Relaxed surfaces of BaAl4Se7 (Pmn21)

Miller indices refer to the conventional cell with roughly a = 15.6 Å, b = 6.6 Å, c = 6.2 Å. A slab's termination, or an adsorbate's site, needn't be the most stable one. Unless it was free, the lattice is the bulk crystal's, which may come from another functional.

A (100) slab (8 Al, 2 Ba and 14 Se atoms), relaxed in r2SCAN with the first 12 atoms held:
24
Lattice="6.2472 0 0 0 6.5696 0 0 0 29.6131" pbc="T T F"
Se 2.982 1.135 11.762
Al 0.534 1.202 11.774
Al 3.658 5.367 11.828
Se 6.105 5.435 11.84
Al 3.768 2.177 13.828
Se 6.14 2.022 13.88
Se 3.078 4.443 13.911
Se 3.014 0.934 15.702
Ba 6.039 5.624 15.702
Se 6.14 2.022 17.524
Se 3.078 4.443 17.493
Al 3.768 2.177 17.576
Se 0.056 5.715 7.735
Ba 3.383 0.764 8.44
Al 0.578 4.528 9.628
Se 0.011 2.194 9.684
Se 3.009 4.431 9.778
Se 6.091 5.429 19.484
Al 0.564 1.174 19.621
Se 2.997 1.158 19.629
Al 3.626 5.393 19.587
Al 0.92 4.028 21.089
Se 6.084 2.109 21.655
Se 3.02 4.613 21.722

A (210) slab (24 Al, 6 Ba and 42 Se atoms), relaxed in r2SCAN with the first 30 atoms held:
72
Lattice="6.2472 0 0 0 20.399 0 0 0 30.461" pbc="T T F"
Al 0.644 5.999 12.358
Se 3.016 6.06 12.51
Se 3.078 16.168 12.451
Se 6.14 11.844 12.925
Se 6.202 1.736 12.985
Al 3.768 11.905 13.078
Se 2.982 9.653 13.611
Al 0.534 19.947 13.62
Se 2.982 19.912 13.561
Al 0.534 9.706 13.655
Se 6.137 5.366 14.516
Ba 6.039 15.559 14.508
Al 0.644 3.132 14.772
Se 3.078 13.428 14.757
Se 3.016 3.272 14.858
Se 6.14 18.864 15.603
Se 6.202 8.707 15.704
Al 3.768 19.003 15.689
Se 3.014 16.769 15.945
Ba 2.916 6.577 15.953
Al 3.658 2.189 16.841
Al 3.658 12.43 16.806
Se 6.105 12.483 16.85
Se 6.105 2.223 16.9
Al 0.644 10.23 17.383
Se 3.078 0 17.476
Se 3.016 10.291 17.536
Se 6.202 5.968 18.01
Se 6.14 16.076 17.951
Al 3.768 16.137 18.103
Se 0.071 7.744 7.507
Se 3.192 4.985 8.007
Se 6.024 17.89 8.022
Se 2.876 15.237 8.354
Al 1.593 6.502 8.798
Al 4.734 6.572 8.772
Al 0.851 16.149 8.995
Se 0.124 1.302 9.3
Se 3.145 8.383 9.529
Al 0.575 19.468 9.626
Se 2.98 19.187 9.73
Ba 0.094 11.549 9.779
Se 0.024 5.178 10.183
Ba 3.274 1.922 10.377
Se 6.075 14.657 10.536
Al 3.677 14.85 10.53
Se 3.14 12.425 10.844
Al 3.665 8.157 11.834
Se 6.104 8.321 11.843
Al 3.669 18.384 11.802
Se 6.101 18.448 11.834
Se 2.977 3.687 18.627
Se 2.981 13.814 18.618
Al 0.541 13.978 18.627
Al 0.546 3.751 18.659
Se 0.016 9.71 19.617
Al 0.553 7.286 19.931
Se 2.951 7.479 19.925
Ba 0.151 20.214 20.084
Se 3.148 16.957 20.278
Se 6.103 2.949 20.731
Ba 3.217 10.586 20.682
Al 3.699 2.668 20.835
Se 0.021 13.753 20.932
Se 3.247 0.434 21.161
Al 3.975 5.986 21.466
Al 1.61 15.564 21.689
Al 4.716 15.634 21.663
Se 5.999 6.899 22.107
Se 2.9 4.245 22.439
Se 0.068 17.151 22.454
Se 3.195 14.391 22.954

A (100) slab (16 Al, 4 Ba and 28 Se atoms), relaxed in r2SCAN:
48
Lattice="6.2472 0 0 0 13.1392 0 0 0 31.4039" pbc="T T F"
Se 0.065 12.371 7.846
Ba 3.136 0.501 8.418
Al 0.559 10.965 9.622
Se 6.238 2.201 9.687
Se 3.007 4.631 9.679
Se 6.055 8.729 9.664
Se 2.969 10.889 9.878
Al 0.905 4.177 10.449
Al 0.552 7.981 11.718
Al 0.461 1.105 11.764
Se 2.923 1.063 11.777
Al 3.643 5.491 11.795
Se 2.989 7.799 11.79
Se 6.06 11.953 11.842
Al 3.617 11.853 11.896
Se 6.081 5.607 11.973
Se 6.115 2.094 13.805
Al 3.741 2.208 13.792
Se 2.988 4.45 13.806
Se 6.14 8.654 13.904
Al 3.763 8.757 13.87
Se 3.061 11.019 14.016
Ba 6.062 12.241 15.626
Se 3.02 0.943 15.653
Ba 6.062 5.672 15.778
Se 3.02 7.513 15.751
Se 3.061 4.45 17.388
Se 6.14 2.084 17.5
Al 3.763 2.188 17.534
Se 6.115 8.663 17.599
Al 3.741 8.777 17.612
Se 2.988 11.019 17.598
Se 6.081 12.177 19.431
Al 3.617 5.283 19.508
Se 2.989 1.229 19.614
Se 6.06 5.384 19.562
Se 2.923 7.632 19.627
Al 0.461 7.675 19.64
Al 3.643 12.06 19.609
Al 0.552 1.411 19.686
Al 0.905 10.747 20.955
Se 2.969 4.32 21.526
Se 6.055 2.16 21.74
Se 6.238 8.771 21.717
Se 3.007 11.201 21.725
Al 0.559 4.396 21.782
Ba 3.136 7.071 22.986
Se 0.065 5.801 23.558

A (101) slab (16 Al, 4 Ba and 28 Se atoms), relaxed in r2SCAN with the first 18 atoms held:
48
Lattice="6.5696 0 0 0 16.8081 0 0 0 26.6733" pbc="T T F"
Al 5.367 4.559 11.431
Al 1.202 12.963 11.431
Se 4.548 6.752 11.619
Se 2.022 15.156 11.619
Ba 5.624 0.077 12.203
Ba 0.945 8.481 12.203
Se 2.022 1.731 12.974
Se 4.548 10.135 12.974
Se 5.435 3.638 13.7
Se 1.135 12.042 13.7
Al 1.202 3.448 14.352
Al 5.367 11.852 14.352
Se 2.126 5.597 14.588
Se 4.443 14.001 14.588
Al 4.392 5.264 15.197
Se 5.635 7.284 15.194
Al 2.177 13.668 15.197
Se 0.934 15.688 15.194
Se 5.389 5.924 7.794
Se 1.181 14.328 7.794
Se 2.165 7.903 8.69
Se 4.405 16.307 8.69
Al 0.808 6.086 8.876
Al 5.761 14.49 8.876
Se 1.008 1.176 9.319
Al 4.423 7.482 9.317
Se 5.562 9.58 9.319
Al 2.146 15.886 9.317
Se 4.5 2.784 10.187
Se 2.07 11.188 10.187
Al 2.226 2.571 10.742
Al 4.343 10.975 10.742
Se 1.166 4.827 10.894
Se 5.403 13.231 10.894
Se 4.32 0.405 16.08
Se 2.25 8.809 16.08
Al 5.303 2.408 16.559
Se 1.097 2.537 16.643
Al 1.266 10.812 16.559
Se 5.473 10.941 16.643
Al 2.024 0.202 16.871
Al 4.545 8.606 16.871
Se 4.466 4.367 17.438
Se 2.103 12.771 17.438
Ba 0.846 6.237 17.731
Ba 5.724 14.641 17.731
Se 4.897 7.815 18.961
Se 1.672 16.219 18.961
